Relaxed structures: P63/mmc Ti(0001) on R-3 NiTiO3(0001)

3 cells of Ti(0001) on 1 of NiTiO3(0001), with [01-10] along [2-1-10]; the film is strained by −1.1% and −1.1% in the plane and +0.7% along its normal. The learned potential PET-MAD placed the film on the substrate, for up to three pairs of terminations. DFT then relaxed up to 6 Å on each side of the interface, with the rest of the substrate held and the rest of the film rigid, and the same atoms of each slab alone.

The interface (Ni8O24Ti23), relaxed in r2SCAN+rVV10:
55
Lattice="5.0184 0 0 2.5092 4.3461 0 0 0 40.96" pbc="T T F"
Ni 2.508 1.449 6.653
O 4.362 1.4 7.007
O 6.643 3.079 7.009
O 4.046 4.214 7.006
Ti 5.017 2.897 7.841
Ti 2.509 4.346 8.345
O 5.737 1.51 9.213
O 3.458 2.97 9.216
O 5.862 4.214 9.216
Ni 2.509 1.449 10.176
Ni 5.018 2.898 10.701
O 1.69 0.142 11.643
O 4.05 1.392 11.643
O 1.787 2.812 11.643
Ti 0 0 12.438
Ti 2.509 1.449 13.055
O 3.477 0.056 13.849
O 0.819 1.306 13.849
O 3.231 2.983 13.849
Ni 5.018 2.897 14.796
Ni 0 0 15.25
O 4.199 1.591 16.196
O 6.56 2.841 16.196
O 4.297 4.26 16.196
Ti 2.509 1.449 16.991
Ti 5.018 2.897 17.607
O 3.231 0.086 18.402
O 0.968 1.505 18.402
O 3.329 2.755 18.402
Ni 2.51 4.344 19.428
Ni 2.509 1.448 19.675
O 1.571 0.034 20.921
O 4.204 1.338 20.921
O 1.758 2.968 20.922
Ti 5.019 2.894 21.714
Ni 2.511 1.445 22.13
Ti 2.513 4.341 22.395
O 5.827 1.607 23.104
O 3.504 2.836 23.106
O 5.732 4.235 23.104
Ti 3.405 0.012 25.036
Ti 0.815 1.397 25.036
Ti 3.312 2.939 25.038
Ti 4.188 1.441 27.362
Ti 1.679 2.886 27.361
Ti 4.192 4.339 27.359
Ti 0.84 1.447 29.673
Ti 3.349 2.896 29.673
Ti 5.859 4.345 29.673
Ti 4.184 1.443 32.049
Ti 1.675 2.892 32.049
Ti 4.184 4.34 32.049
Ti 0.837 1.441 34.235
Ti 3.346 2.89 34.235
Ti 5.855 4.339 34.235

The strained slab of P63/mmc Ti(0001) alone (Ti15), relaxed in r2SCAN+rVV10:
15
Lattice="5.0184 0 0 2.5092 4.3461 0 0 0 22.4" pbc="T T F"
Ti 3.353 0.004 6.652
Ti 0.844 1.452 6.652
Ti 3.353 2.901 6.652
Ti 1.681 0.002 8.821
Ti 4.19 1.451 8.821
Ti 1.681 2.899 8.821
Ti 3.356 0.004 11.2
Ti 0.847 1.453 11.2
Ti 3.356 2.902 11.2
Ti 1.681 0 13.576
Ti 4.191 1.449 13.576
Ti 1.681 2.898 13.576
Ti 0.844 1.447 15.762
Ti 3.353 2.896 15.762
Ti 5.862 4.345 15.762
